Relaxed point defects in Mg3V2O8 (Cmce)

Each is one defect in a periodic cell, named by the atoms that it adds and removes. Nearby atoms may have rearranged, and its site needn't be the most stable one. Unless it was free, the lattice is the bulk crystal's, which may come from another functional.

One V vacancy (Mg18O48V11, charge -5), loosely relaxed in r2SCAN:
77
Lattice="6.0316 0 -8.2922 -3.0158 -5.7181 -8.2922 -3.0158 5.7181 -8.2922" pbc="T T T"
O -0.023 -0.029 -22.748
V -0.009 -1.331 -21.566
O 1.406 1.319 -20.687
O 1.41 -1.35 -20.576
V -0.104 1.565 -19.875
O -0.331 0.4 -18.683
Mg 1.627 -1.842 -18.591
O -3.258 0.282 -18.564
Mg -1.209 -1.622 -18.407
O 0.487 -1.461 -17.18
Mg -0.131 0.227 -16.659
O 1.419 -4.372 -16.623
O 1.626 1.311 -16.558
O 1.495 4.322 -16.557
Mg 2.994 -5.683 -16.534
O -1.948 -1.175 -16.545
O -1.718 1.571 -16.491
V 0.113 4.335 -15.552
V -3.218 -1.328 -15.495
O 0.047 2.856 -14.658
Mg 1.518 -4.016 -14.605
O -0.097 0.093 -14.584
O 3.029 -2.904 -14.461
Mg -4.56 1.632 -14.482
O -0.098 -2.785 -14.426
O -3.092 0.067 -14.363
Mg -1.511 1.546 -14.436
Mg 1.578 1.49 -14.406
O 3.039 0.31 -14.316
O -2.931 2.881 -14.236
O 3.001 2.967 -14.198
V -0.113 -1.335 -13.524
Mg 3.057 -1.323 -13.513
O -1.522 -4.358 -12.558
O 1.544 -4.278 -12.599
O 1.285 -1.29 -12.573
O -1.469 -1.296 -12.483
O 1.154 1.494 -12.415
O -1.513 4.409 -12.367
Mg 0.079 -5.572 -12.252
Mg -3.088 0.031 -12.332
O -1.511 1.396 -12.335
O 1.626 4.45 -12.26
V -2.801 -4.401 -11.412
V -0.091 1.495 -11.354
O 3.053 -2.641 -10.768
O 0.216 -2.912 -10.62
O 3.021 2.519 -10.566
O -2.793 -2.95 -10.477
Mg 1.541 -1.416 -10.491
Mg -1.333 -1.594 -10.444
Mg 4.591 -1.502 -10.372
O 0.045 2.964 -10.432
O -2.982 -0.169 -10.288
O 3.066 -0.101 -10.285
O 0.025 0.001 -10.337
Mg -1.411 4.31 -10.216
O -2.95 2.755 -10.108
V 3.023 1.339 -9.343
V -2.995 1.271 -9.216
V -0.143 -3.825 -9.116
O -0.749 -2.069 -8.598
O 1.597 1.354 -8.351
O 1.802 -1.328 -8.293
Mg 0.007 -0.239 -8.275
O -1.593 1.152 -8.257
O -1.472 -4.476 -8.161
O -1.598 4.29 -8.182
O -0.053 2.856 -6.396
O 0.081 -0.009 -6.269
Mg 1.494 1.536 -6.307
O 3.061 0.033 -6.186
Mg -1.55 1.504 -6.084
V 0.148 -1.364 -5.106
O -1.25 -1.357 -4.15
O -1.121 1.426 -4.067
O 0.01 -0.105 -2.002

One V vacancy (Mg18O48V11, charge -4, atomic moments summing to 0.9 μB), loosely relaxed in r2SCAN:
77
Lattice="6.0316 0 -8.2922 -3.0158 -5.7181 -8.2922 -3.0158 5.7181 -8.2922" pbc="T T T"
O -0.026 -0.013 -22.745
V -0.005 -1.33 -21.574
O 1.385 1.32 -20.669
O 1.412 -1.351 -20.586
Mg -2.935 0.084 -20.628
V -0.116 1.551 -19.839
O -0.344 0.362 -18.665
Mg 1.62 -1.843 -18.605
O -3.218 0.302 -18.563
Mg -1.185 -1.646 -18.406
O 0.529 -1.5 -17.149
O 1.433 -4.378 -16.618
Mg -0.098 0.178 -16.638
O 1.62 1.315 -16.561
O 1.491 4.318 -16.559
Mg 2.985 -5.695 -16.526
O -1.927 -1.195 -16.547
O -1.733 1.501 -16.489
V 0.104 4.332 -15.566
V -3.202 -1.343 -15.497
O 0.032 2.852 -14.679
Mg 1.521 -4.012 -14.597
O -0.095 0.094 -14.576
O 3.044 -2.899 -14.486
O -0.095 -2.783 -14.416
O -3.095 0.061 -14.372
Mg -1.511 1.542 -14.417
Mg 1.579 1.496 -14.412
Mg -4.569 1.608 -14.44
O 3.034 0.309 -14.33
O -2.945 2.879 -14.264
O 3.001 2.976 -14.215
V -0.108 -1.334 -13.52
Mg 3.049 -1.32 -13.522
O 1.286 -1.304 -12.556
O -1.501 -4.367 -12.527
O 1.512 -4.244 -12.549
O -1.475 -1.292 -12.492
O 1.153 1.506 -12.424
O -1.516 4.398 -12.371
Mg -3.097 0.039 -12.339
O -1.518 1.406 -12.334
O 1.629 4.449 -12.264
V -2.813 -4.394 -11.417
V -0.09 1.515 -11.366
O 3.033 -2.662 -10.724
O 3.033 2.518 -10.573
O -2.793 -2.947 -10.476
Mg -1.407 -1.52 -10.472
Mg 1.568 -1.358 -10.496
O 0.171 -2.788 -10.449
Mg 4.585 -1.503 -10.375
O 0.053 2.987 -10.443
O -2.999 -0.162 -10.297
O 3.093 -0.085 -10.287
O 0.024 0.027 -10.343
Mg -1.459 4.242 -10.236
O -2.962 2.759 -10.114
V 3.042 1.353 -9.337
V -3.005 1.276 -9.216
V -0.132 -4.02 -9.14
O -0.743 -2.023 -8.653
O 1.788 -1.327 -8.307
Mg 0.063 -0.139 -8.291
O -1.596 1.161 -8.266
O 1.613 1.362 -8.344
O -1.576 4.316 -8.2
O -1.472 -4.447 -8.147
O -0.054 2.846 -6.398
O 0.083 -0.012 -6.271
Mg 1.501 1.54 -6.292
O 3.065 0.03 -6.187
Mg -1.558 1.503 -6.093
V 0.141 -1.371 -5.115
O -1.255 -1.366 -4.155
O -1.122 1.429 -4.082
O 0.036 -0.101 -2.002

One V vacancy (Mg18O48V11, charge -6, atomic moments summing to 0.9 μB), loosely relaxed in r2SCAN:
77
Lattice="6.0316 0 -8.2922 -3.0158 -5.7181 -8.2922 -3.0158 5.7181 -8.2922" pbc="T T T"
O -0.028 -0.034 -22.751
V -0.01 -1.338 -21.569
O 1.4 1.306 -20.678
O 1.409 -1.353 -20.578
V -0.104 1.555 -19.857
O -0.328 0.381 -18.672
Mg 1.636 -1.827 -18.594
O -3.262 0.29 -18.561
Mg -1.205 -1.623 -18.403
O 0.494 -1.473 -17.176
O 1.424 -4.373 -16.621
Mg -0.123 0.216 -16.639
O 1.609 1.323 -16.556
O 1.495 4.328 -16.564
Mg 2.994 -5.685 -16.533
O -1.943 -1.171 -16.549
O -1.72 1.572 -16.495
V 0.108 4.34 -15.564
V -3.216 -1.325 -15.501
O 0.047 2.868 -14.66
Mg 1.505 -4.018 -14.595
O -0.101 0.121 -14.583
O 3.021 -2.912 -14.463
Mg -4.556 1.639 -14.478
O -0.104 -2.811 -14.423
O -3.101 0.063 -14.364
Mg 1.569 1.481 -14.415
Mg -1.512 1.553 -14.429
O 3.035 0.306 -14.327
O -2.941 2.858 -14.24
O 3.005 2.957 -14.199
V -0.107 -1.337 -13.52
Mg 3.06 -1.326 -13.512
O -1.518 -4.347 -12.554
O 1.549 -4.293 -12.584
O 1.313 -1.28 -12.56
O -1.489 -1.296 -12.473
O 1.152 1.507 -12.417
Mg 0.068 -5.585 -12.257
Mg -3.077 0.023 -12.331
O -1.512 1.4 -12.322
O -1.488 4.424 -12.35
O 1.628 4.445 -12.259
V -2.802 -4.404 -11.418
V -0.09 1.498 -11.351
O 3.049 -2.659 -10.736
O 0.218 -2.908 -10.616
O 3.028 2.525 -10.574
O -2.798 -2.956 -10.477
Mg -1.337 -1.588 -10.459
Mg 1.544 -1.409 -10.507
Mg 4.595 -1.505 -10.387
O 0.052 2.967 -10.423
O -2.987 -0.182 -10.291
O 3.071 -0.095 -10.285
O 0.031 0.006 -10.334
Mg -1.42 4.308 -10.234
O -2.952 2.772 -10.107
V 3.033 1.347 -9.345
V -2.997 1.276 -9.213
V -0.146 -3.818 -9.115
O -0.763 -2.065 -8.607
O 1.606 1.362 -8.36
O 1.795 -1.325 -8.308
Mg 0.005 -0.239 -8.27
O -1.578 1.153 -8.264
O -1.474 -4.476 -8.158
O -1.596 4.295 -8.19
O -0.059 2.862 -6.403
O 0.087 0.015 -6.279
Mg 1.492 1.536 -6.307
O 3.066 0.035 -6.191
Mg -1.539 1.48 -6.101
V 0.153 -1.367 -5.102
O -1.273 -1.373 -4.142
O -1.12 1.428 -4.076
O 0.005 -0.096 -1.995

One interstitial Mg atom (Mg19O48V12, charge +1, atomic moments summing to 0.9 μB), loosely relaxed in r2SCAN:
79
Lattice="6.0316 0 -8.2922 -3.0158 -5.7181 -8.2922 -3.0158 5.7181 -8.2922" pbc="T T T"
O 0.012 0.029 -22.819
V 0.011 -1.388 -21.714
O 1.398 -1.346 -20.728
Mg -2.997 0.001 -20.727
O 1.37 1.373 -20.706
V -0.03 1.415 -19.721
Mg -1.494 -1.52 -18.691
Mg 1.504 -1.521 -18.654
O -3.018 0.038 -18.692
O -0.032 -0.003 -18.618
O 0.029 -2.854 -18.493
V -3.026 1.401 -17.549
O 1.506 -4.336 -16.595
O -1.662 -1.326 -16.61
Mg -5.991 0.018 -16.573
Mg -0.059 0.01 -16.573
O 1.491 1.379 -16.594
O 1.494 -1.354 -16.549
O -1.663 1.354 -16.534
O 1.504 4.368 -16.549
V -3.024 -1.38 -15.595
V 2.863 -1.385 -15.546
V 0.132 4.335 -15.549
O 0.018 2.876 -14.664
O 2.971 -2.837 -14.65
Mg 1.494 -4.17 -14.49
O -3.033 -0.018 -14.451
O -0.038 0.023 -14.523
O 2.95 0.03 -14.455
Mg -1.511 1.533 -14.469
Mg 1.51 1.548 -14.507
Mg -4.559 1.539 -14.449
O -0.04 -2.85 -14.279
O 3.047 2.865 -14.313
V -0.035 -1.376 -13.398
O -1.615 -4.38 -12.455
O 1.426 1.386 -12.46
O 1.599 -4.346 -12.416
O -1.418 -1.313 -12.398
O 1.344 -1.308 -12.393
Mg -3.052 0.024 -12.415
Mg 3.006 0.015 -12.426
O -1.485 1.397 -12.449
O -1.558 4.347 -12.404
O 1.627 4.37 -12.437
V -0.02 1.432 -11.553
O -2.992 -2.841 -10.574
O 2.965 -2.837 -10.54
O -3.093 -0.009 -10.391
O 3.066 -0.003 -10.397
O -0.002 2.848 -10.397
Mg -1.521 4.204 -10.379
Mg 4.503 -1.521 -10.344
Mg -1.54 -1.406 -10.342
Mg 1.51 -1.404 -10.343
O -0.018 0.142 -10.268
O -3.055 2.87 -10.188
O -0.013 -2.649 -9.823
V -3.169 1.41 -9.303
V 3.152 1.411 -9.305
Mg -0.007 1.665 -8.801
O -1.83 -1.358 -8.3
O 1.807 -1.346 -8.3
O -1.828 1.377 -8.259
O 1.814 1.388 -8.258
O -1.373 4.394 -8.314
O -1.372 -4.363 -8.239
Mg -0.011 -1.673 -7.772
O -0.005 2.672 -6.732
O 0 -0.122 -6.29
O -0.017 -2.827 -6.155
O 3.073 0.036 -6.167
Mg -1.531 1.434 -6.218
Mg 1.525 1.437 -6.218
V 0.002 -1.406 -5.016
O -1.36 1.335 -4.168
O -1.436 -1.358 -4.103
V 0.018 1.403 -3.163
O 0.02 0.004 -2.039

One interstitial V atom (Mg18O48V13, charge +5), loosely relaxed in r2SCAN:
79
Lattice="6.0316 0 -8.2922 -3.0158 -5.7181 -8.2922 -3.0158 5.7181 -8.2922" pbc="T T T"
O -0.041 0.11 -22.837
V -0.033 -1.321 -21.733
O 1.354 -1.332 -20.74
O 1.4 1.367 -20.66
V -0.006 1.402 -19.696
O -3.038 -0.116 -18.775
Mg -1.501 -1.523 -18.694
Mg 1.486 -1.521 -18.677
O -0.018 -0.019 -18.591
O -0.004 -2.875 -18.464
V -3.029 1.231 -17.675
Mg 3.014 -5.694 -16.556
O 1.34 -4.318 -16.597
O -1.647 -1.293 -16.592
O 1.701 -1.29 -16.571
Mg -0.02 0.011 -16.572
O -1.72 1.429 -16.574
O 1.661 1.389 -16.616
O 1.299 4.435 -16.562
V -3.02 -1.324 -15.58
V 3.054 -1.296 -15.58
O 3.083 -2.755 -14.719
O -0.091 2.953 -14.728
Mg 1.539 -4.077 -14.465
O -3.018 0.078 -14.456
O 0.025 0.108 -14.546
O 3.045 0.103 -14.506
Mg 1.475 1.649 -14.515
Mg -4.572 1.488 -14.38
Mg -1.49 1.488 -14.406
O 2.968 2.954 -14.379
O 0.045 -2.754 -14.325
O -3.035 2.895 -14.339
V 0.026 -1.295 -13.424
Mg 0.028 -5.704 -12.484
O -1.677 4.369 -12.459
O 1.591 4.386 -12.464
O -1.642 -4.4 -12.415
O 1.626 -4.33 -12.403
O -1.35 -1.267 -12.411
O 1.395 -1.244 -12.406
Mg -3.052 -0.022 -12.435
Mg 2.996 0.066 -12.442
O -1.407 1.398 -12.375
O 1.365 1.428 -12.431
V -0.003 1.433 -11.446
O -3.035 -2.855 -10.54
O 3.015 -2.846 -10.499
O -0.009 2.856 -10.532
Mg -1.529 -1.563 -10.407
Mg 1.515 -1.565 -10.408
O -3.012 0.013 -10.374
O 3.006 0.033 -10.375
Mg -1.526 4.187 -10.353
Mg 4.506 -1.525 -10.342
O -3.032 2.848 -10.177
O -0.011 -2.876 -10.068
O 0.002 0.008 -10.132
V -3.03 1.406 -9.318
V 3.015 1.413 -9.298
O -1.323 -4.284 -8.284
O -1.45 -1.215 -8.294
O 1.434 -1.219 -8.292
V -0.012 0.374 -8.307
O -1.442 1.401 -8.313
O 1.421 1.398 -8.301
O -1.388 4.431 -8.288
Mg -0.011 -2.506 -7.954
V 2.953 -1.301 -7.288
O -0.015 0.065 -6.453
O 0.001 2.925 -6.391
O 2.956 0.106 -6.225
Mg -1.541 1.724 -6.106
Mg 1.533 1.718 -6.096
V -0.027 -1.329 -5.117
O -1.385 -1.335 -4.147
O -1.383 1.319 -4.141
V -0.011 1.385 -3.121
O -0.014 -0.02 -2.009

One interstitial V atom (Mg18O48V13, charge +4, atomic moments summing to 1 μB), loosely relaxed in r2SCAN:
79
Lattice="6.0316 0 -8.2922 -3.0158 -5.7181 -8.2922 -3.0158 5.7181 -8.2922" pbc="T T T"
O -0.032 0.1 -22.838
V -0.022 -1.33 -21.73
O 1.36 -1.319 -20.733
O 1.395 1.376 -20.658
V -0.013 1.408 -19.696
O -3.032 -0.108 -18.775
Mg -1.497 -1.528 -18.686
Mg 1.493 -1.522 -18.672
O -0.021 -0.011 -18.591
O -0.003 -2.866 -18.452
V -3.03 1.241 -17.683
Mg 3.007 -5.689 -16.562
O 1.342 -4.33 -16.586
O -1.646 -1.28 -16.59
O 1.699 -1.295 -16.567
Mg -0.013 0.018 -16.573
O -1.723 1.433 -16.577
O 1.656 1.382 -16.604
O 1.301 4.425 -16.566
V -3.022 -1.322 -15.582
V 3.055 -1.305 -15.577
O 3.075 -2.769 -14.723
O -0.082 2.942 -14.733
O 0.016 0.1 -14.552
Mg 1.528 -4.093 -14.477
O -3.024 0.081 -14.455
O 3.029 0.082 -14.495
Mg 1.485 1.633 -14.517
Mg -4.569 1.493 -14.377
Mg -1.494 1.491 -14.403
O 2.985 2.937 -14.362
O 0.028 -2.777 -14.328
O -3.034 2.894 -14.335
V 0.019 -1.312 -13.435
O -1.667 4.392 -12.453
O 1.602 4.39 -12.462
O -1.632 -4.37 -12.404
O 1.623 -4.335 -12.408
O -1.359 -1.278 -12.428
O 1.397 -1.264 -12.432
Mg -3.044 -0.006 -12.428
Mg 3 0.078 -12.434
O -1.419 1.4 -12.387
O 1.372 1.424 -12.447
V -0.004 1.454 -11.462
O -3.018 -2.839 -10.529
O 2.998 -2.839 -10.506
O -0.009 2.879 -10.541
Mg -1.52 -1.527 -10.416
Mg 1.507 -1.527 -10.422
Mg 4.505 -1.521 -10.356
O -3.014 0.007 -10.371
O 3.001 0.024 -10.374
Mg -1.533 4.187 -10.359
O 0.004 0.047 -10.235
O -3.034 2.856 -10.165
O -0.009 -2.862 -10.066
V -3.021 1.406 -9.303
V 3.005 1.41 -9.286
O -1.321 -4.279 -8.287
O -1.446 -1.232 -8.284
O 1.428 -1.235 -8.286
V -0.01 0.307 -8.332
O -1.504 1.367 -8.288
O 1.485 1.369 -8.278
O -1.389 4.443 -8.292
Mg -0.013 -2.516 -7.941
V 2.955 -1.31 -7.292
O -0.002 2.935 -6.392
O -0.012 0.085 -6.33
O 2.98 0.08 -6.215
Mg -1.519 1.682 -6.138
Mg 1.51 1.677 -6.129
V -0.026 -1.309 -5.118
Mg 3.031 0.009 -4.19
O -1.395 -1.307 -4.145
O -1.388 1.36 -4.126
V -0.008 1.404 -3.122
O -0.011 -0.008 -2.01

O in place of one Mg atom (Mg17O49V12, charge +2), loosely relaxed in r2SCAN:
78
Lattice="6.0316 0 -8.2922 -3.0158 -5.7181 -8.2922 -3.0158 5.7181 -8.2922" pbc="T T T"
O 0.008 0.07 -22.645
V 0.013 -1.408 -21.679
O 1.416 -1.381 -20.7
O 1.389 1.34 -20.632
V -0.016 1.344 -19.665
O -3.009 -0.05 -18.758
Mg -1.465 -1.619 -18.627
Mg 1.531 -1.519 -18.647
O -0.007 -0.08 -18.573
O 0.102 -3.007 -18.449
V -3.204 1.245 -17.632
O -4.175 -1.128 -16.658
O 1.899 -4.21 -16.617
O -1.499 -1.377 -16.572
O 1.639 -1.396 -16.574
O -1.899 1.26 -16.611
O 1.625 1.326 -16.59
Mg 0.055 -0.061 -16.547
V 3.022 -1.39 -15.572
V -2.907 -1.324 -15.59
O -0.017 2.872 -14.765
O 3.027 -2.808 -14.593
O -0.009 0.049 -14.535
O 3.016 0.038 -14.509
O -3.011 0.093 -14.455
Mg 1.495 1.577 -14.517
Mg 1.556 -4.172 -14.369
O 0.047 -2.837 -14.353
Mg -4.56 1.535 -14.362
Mg -1.512 1.57 -14.445
O 3.014 2.896 -14.374
O -3.051 2.88 -14.307
V 0.006 -1.378 -13.439
O -1.608 -4.348 -12.502
O -1.386 -1.369 -12.45
Mg 2.997 -0.026 -12.504
Mg 0.013 5.646 -12.492
O 1.606 -4.395 -12.355
O 1.382 -1.367 -12.432
Mg -3.003 -0.015 -12.427
O -1.379 1.343 -12.395
O 1.393 1.337 -12.436
O 1.639 4.317 -12.396
O -1.625 4.36 -12.428
V 0.019 1.354 -11.424
O -3.016 -2.885 -10.577
O 2.981 -2.904 -10.486
O 2.994 -0.04 -10.474
O 0.028 2.812 -10.51
Mg 1.455 -1.612 -10.362
Mg -1.52 -1.521 -10.373
O -3.009 -0.044 -10.392
Mg 4.527 -1.598 -10.328
O 0.008 -0.077 -10.321
Mg -1.51 4.116 -10.324
O -0.1 -3.008 -10.165
O -3.017 2.851 -10.14
V 3.185 1.244 -9.339
V -3.015 1.364 -9.281
O -3.021 -5.041 -8.452
O 4.188 -1.155 -8.377
O -1.921 -4.2 -8.33
O -1.63 -1.395 -8.288
O 1.507 -1.383 -8.301
Mg -0.042 -0.061 -8.287
O -1.612 1.321 -8.315
O 1.856 1.261 -8.343
V 2.913 -1.344 -7.318
O 0.01 2.873 -6.492
O 0.016 0.029 -6.255
Mg -1.511 1.576 -6.283
O 3.026 0.084 -6.204
Mg 1.535 1.582 -6.239
V -0.001 -1.366 -5.131
O -1.423 1.388 -4.233
O -1.381 -1.323 -4.111
V -0.013 1.435 -3.298
O -0.022 0.008 -2.203

O in place of one Mg atom (Mg17O49V12, charge -2), loosely relaxed in r2SCAN:
78
Lattice="6.0316 0 -8.2922 -3.0158 -5.7181 -8.2922 -3.0158 5.7181 -8.2922" pbc="T T T"
O 0.105 0.411 -23.633
O -0.264 -0.422 -22.581
O 1.382 1.307 -20.873
O 1.437 -1.426 -20.658
V 0.024 1.382 -19.837
O -3.001 -0.031 -18.715
O 0.021 0.011 -18.681
O -0.075 -2.83 -18.577
Mg 1.51 -1.574 -18.637
Mg -1.588 -1.54 -18.592
V -2.883 1.439 -17.66
O 1.181 -4.201 -16.688
O -1.535 -1.334 -16.572
O 1.615 -1.324 -16.612
Mg 0.02 0.027 -16.631
O -1.508 1.383 -16.621
O 1.633 1.352 -16.593
O 1.247 4.3 -16.597
V -2.942 -1.391 -15.575
V 3.022 -1.351 -15.635
Mg 1.523 -4.176 -14.7
O 3.024 -2.774 -14.711
Mg -4.47 1.6 -14.681
O -0.015 2.856 -14.674
O 0.012 0.023 -14.571
O 3.021 0.01 -14.491
O -3.009 0.068 -14.503
Mg -1.512 1.538 -14.544
Mg 1.467 1.503 -14.522
O 0.025 -2.843 -14.352
O -2.987 2.898 -14.345
O 3.014 2.647 -14.196
V 0.019 -1.384 -13.455
V 2.963 4.035 -13.185
O -1.588 -4.37 -12.465
O 1.648 -4.396 -12.53
O -1.377 -1.336 -12.475
O 1.41 -1.338 -12.477
Mg -3.054 -0.022 -12.479
Mg 3.036 0.009 -12.457
O -1.436 1.341 -12.463
Mg 0.026 5.7 -12.466
O 1.338 1.321 -12.423
O -1.623 4.369 -12.439
O 1.506 4.234 -12.296
V -0.063 1.39 -11.451
O 3.07 -2.86 -10.663
O -2.991 -2.84 -10.554
O -0.089 2.835 -10.533
Mg -1.476 -1.564 -10.399
Mg 1.56 -1.521 -10.39
O -3.014 0.016 -10.42
O -0.029 -0.025 -10.353
O 2.995 -0.043 -10.446
O 0.09 -2.831 -10.313
Mg 4.558 -1.43 -10.299
Mg -1.548 4.297 -10.278
O -3.019 2.896 -10.157
V 2.885 1.421 -9.367
V -3.015 1.412 -9.299
O -1.179 -4.162 -8.397
O -1.614 -1.333 -8.332
O 1.566 -1.342 -8.313
Mg -0.01 -0.005 -8.313
O -1.636 1.344 -8.295
O 1.511 1.376 -8.329
O -1.229 4.296 -8.283
V 2.959 -1.393 -7.3
O 0.037 2.86 -6.365
O 0.003 0.025 -6.267
O 3.011 0.063 -6.214
Mg -1.455 1.516 -6.222
Mg 1.531 1.533 -6.242
V 0.008 -1.372 -5.132
O -1.384 -1.356 -4.156
O -1.375 1.328 -4.156
V 0.031 1.399 -3.171
O 0.01 0.016 -2.15

O in place of one Mg atom (Mg17O49V12, charge -4), loosely relaxed in r2SCAN:
78
Lattice="6.0316 0 -8.2922 -3.0158 -5.7181 -8.2922 -3.0158 5.7181 -8.2922" pbc="T T T"
O 0.626 0.383 -22.69
V -0.116 -1.251 -21.838
O 1.326 -1.077 -20.795
O 1.406 1.674 -20.224
V -0.082 1.444 -19.556
Mg 1.56 -1.401 -18.816
Mg -1.448 -1.557 -18.679
O -2.972 -0.027 -18.72
O 0.104 -2.852 -18.475
O -0.008 -0.04 -18.545
V -2.975 1.416 -17.621
O 1.251 4.239 -16.819
O 1.674 -1.317 -16.652
O 1.441 -4.372 -16.554
O -1.508 -1.446 -16.642
Mg 0.062 -0.028 -16.56
O -1.597 1.316 -16.576
O 1.675 1.363 -16.589
Mg -5.937 -0.005 -16.354
V -2.886 -1.466 -15.636
V 3.061 -1.295 -15.64
O 1.762 5.099 -14.798
O 3.008 -2.643 -14.686
O 0.032 2.833 -14.717
O -2.637 -0.162 -14.565
O 0.137 0.018 -14.553
Mg 1.828 -4.227 -14.451
O 3.053 0.112 -14.477
Mg -1.424 1.496 -14.532
Mg 1.584 1.595 -14.515
O 0.167 -2.918 -14.312
O 3.109 2.882 -14.266
O -2.999 2.692 -14.106
V 0.171 -1.422 -13.442
Mg -3.867 0.639 -13.318
O -1.161 -1.431 -12.458
Mg 0.026 5.669 -12.466
O -1.606 -4.355 -12.39
O 1.667 -4.403 -12.43
O 1.528 -1.334 -12.394
Mg 3.057 0.033 -12.446
O -1.286 1.357 -12.45
O 1.448 1.369 -12.431
O 1.614 4.345 -12.363
O -1.686 4.373 -12.358
V 0.046 1.408 -11.448
O -3.002 -2.789 -10.605
O 0.019 2.875 -10.537
O 2.853 -2.828 -10.371
Mg 4.526 -1.604 -10.423
Mg -1.494 -1.453 -10.436
O 3.039 0.035 -10.412
Mg 1.502 -1.435 -10.287
O -2.944 0.048 -10.332
O 0.028 0.009 -10.311
Mg -1.471 4.245 -10.318
O 0.023 -2.809 -10.203
O -2.936 2.913 -10.144
V -2.952 1.421 -9.276
V 3.085 1.409 -9.268
O -1.371 -4.354 -8.487
O -1.561 -1.338 -8.34
O -1.562 1.364 -8.267
O 1.672 1.391 -8.309
O -1.315 4.389 -8.27
O 1.629 -1.28 -8.247
Mg 0.033 -0.016 -8.247
V 3.101 -1.368 -7.265
O 0.074 2.788 -6.421
O -0.091 -0.064 -6.221
Mg -1.472 1.551 -6.19
Mg 1.59 1.57 -6.188
O 2.619 -0.047 -6.102
V -0.02 -1.467 -5.108
O -1.417 -1.341 -4.116
O -1.349 1.352 -4.122
V 0.027 1.403 -3.11
O 0.014 0.02 -1.985

O in place of one Mg atom (Mg17O49V12, charge +1, atomic moments summing to 0.9 μB), loosely relaxed in r2SCAN:
78
Lattice="6.0316 0 -8.2922 -3.0158 -5.7181 -8.2922 -3.0158 5.7181 -8.2922" pbc="T T T"
O 0.001 0.049 -22.618
V 0.007 -1.405 -21.672
O 1.416 -1.376 -20.691
O 1.394 1.351 -20.621
V -0.013 1.357 -19.661
O -3.02 -0.044 -18.751
Mg -1.47 -1.611 -18.63
Mg 1.534 -1.531 -18.649
O -0.004 -0.074 -18.569
O 0.093 -2.997 -18.446
V -3.221 1.254 -17.619
O 1.853 -4.208 -16.592
O -1.496 -1.383 -16.571
O 1.637 -1.392 -16.574
Mg 0.052 -0.053 -16.551
O -1.907 1.25 -16.598
O 1.625 1.331 -16.592
V 3.02 -1.397 -15.569
V -2.908 -1.327 -15.594
O -0.021 2.866 -14.776
O 3.022 -2.805 -14.586
O -0.007 0.049 -14.537
O 3.009 0.042 -14.512
Mg -1.52 1.566 -14.454
Mg 1.504 1.588 -14.516
Mg 1.565 -4.194 -14.381
O 0.051 -2.84 -14.351
O -3.009 0.078 -14.448
Mg -4.575 1.514 -14.371
O 3.012 2.894 -14.368
O -3.058 2.864 -14.324
V 0.013 -1.38 -13.44
O -1.591 -4.352 -12.506
O -1.379 -1.367 -12.452
Mg 3.01 -0.022 -12.505
O -1.63 4.346 -12.452
Mg 0.011 5.649 -12.485
O 1.385 -1.363 -12.428
Mg -3.016 -0.022 -12.424
O -1.383 1.34 -12.397
O 1.385 1.336 -12.434
O 1.622 4.321 -12.384
O 1.606 -4.379 -12.344
V 0.013 1.357 -11.423
O -3.011 -2.883 -10.583
O 2.995 -2.887 -10.482
O 3.004 -0.033 -10.476
O 0.016 2.818 -10.512
Mg 1.464 -1.608 -10.359
Mg 4.542 -1.572 -10.351
Mg -1.525 -1.535 -10.37
O -3.004 -0.04 -10.388
O 0.006 -0.075 -10.319
Mg -1.524 4.143 -10.342
O -0.092 -2.997 -10.156
O -3.015 2.855 -10.142
V 3.208 1.252 -9.333
V -3.015 1.37 -9.28
O -3.019 -5.045 -8.437
O 4.183 -1.158 -8.389
O -1.159 4.581 -8.373
O -1.869 -4.2 -8.298
O -1.631 -1.39 -8.286
O 1.502 -1.384 -8.299
Mg -0.042 -0.052 -8.287
O -1.611 1.33 -8.315
O 1.874 1.253 -8.333
V 2.914 -1.345 -7.323
O 0.018 2.869 -6.497
O 0.014 0.03 -6.264
Mg -1.516 1.587 -6.273
O 3.025 0.073 -6.2
Mg 1.538 1.572 -6.236
V -0.011 -1.379 -5.147
O -1.419 1.376 -4.232
O -1.393 -1.344 -4.143
V -0.003 1.432 -3.294
O -0.007 -0.003 -2.252
